Relaxed surfaces of YRu2P2 (I4/mmm)

Miller indices refer to the conventional cell with roughly a = 4.0 Å, c = 9.5 Å. A slab's termination, or an adsorbate's site, needn't be the most stable one. Unless it was free, the lattice is the bulk crystal's, which may come from another functional.

A (001) slab (6 P, 6 Ru and 3 Y atoms), relaxed in r2SCAN with the first 5 atoms held:
15
Lattice="4.0318 0 0 0 4.0318 0 0 0 28.4472" pbc="T T F"
Y 2.016 2.016 12.434
P 0 0 13.641
Ru 2.016 0 14.827
Ru 0 2.016 14.827
P 2.016 2.016 16.013
Y 0 0 7.894
P 2.016 2.016 8.782
Ru 2.016 0 10.04
Ru 0 2.016 10.04
P 0 0 11.276
Y 0 0 17.188
P 2.016 2.016 18.437
Ru 2.016 0 19.535
Ru 0 2.016 19.535
P 0 0 20.664

A (001) slab (12 P, 12 Ru and 6 Y atoms), relaxed in r2SCAN:
30
Lattice="4.0318 0 0 0 8.0636 0 0 0 29.6535" pbc="T T F"
Y 0 0.002 7.937
P 2.016 1.971 8.797
P 2.016 6.102 8.804
Ru 0 2.009 10.026
Ru 2.016 4.035 10.003
Ru 0 6.062 10.029
Ru 2.016 0.006 10.123
P 0 4.033 11.127
P 0 0.006 11.239
Y 2.016 2.039 12.443
Y 2.016 6.028 12.437
P 0 4.035 13.643
P 0 8.062 13.639
Ru 0 2.016 14.833
Ru 2.016 4.031 14.82
Ru 0 6.049 14.831
Ru 2.016 8.063 14.822
P 2.016 2.012 16.011
P 2.016 6.05 16.015
Y 0 0.019 17.216
Y 0 4.009 17.21
P 2.016 6.042 18.415
P 2.016 2.015 18.527
Ru 0 6.042 19.531
Ru 2.016 4.039 19.627
Ru 2.016 8.05 19.625
Ru 0 2.013 19.651
P 0 8.009 20.849
P 0 4.077 20.856
Y 2.016 6.046 21.717
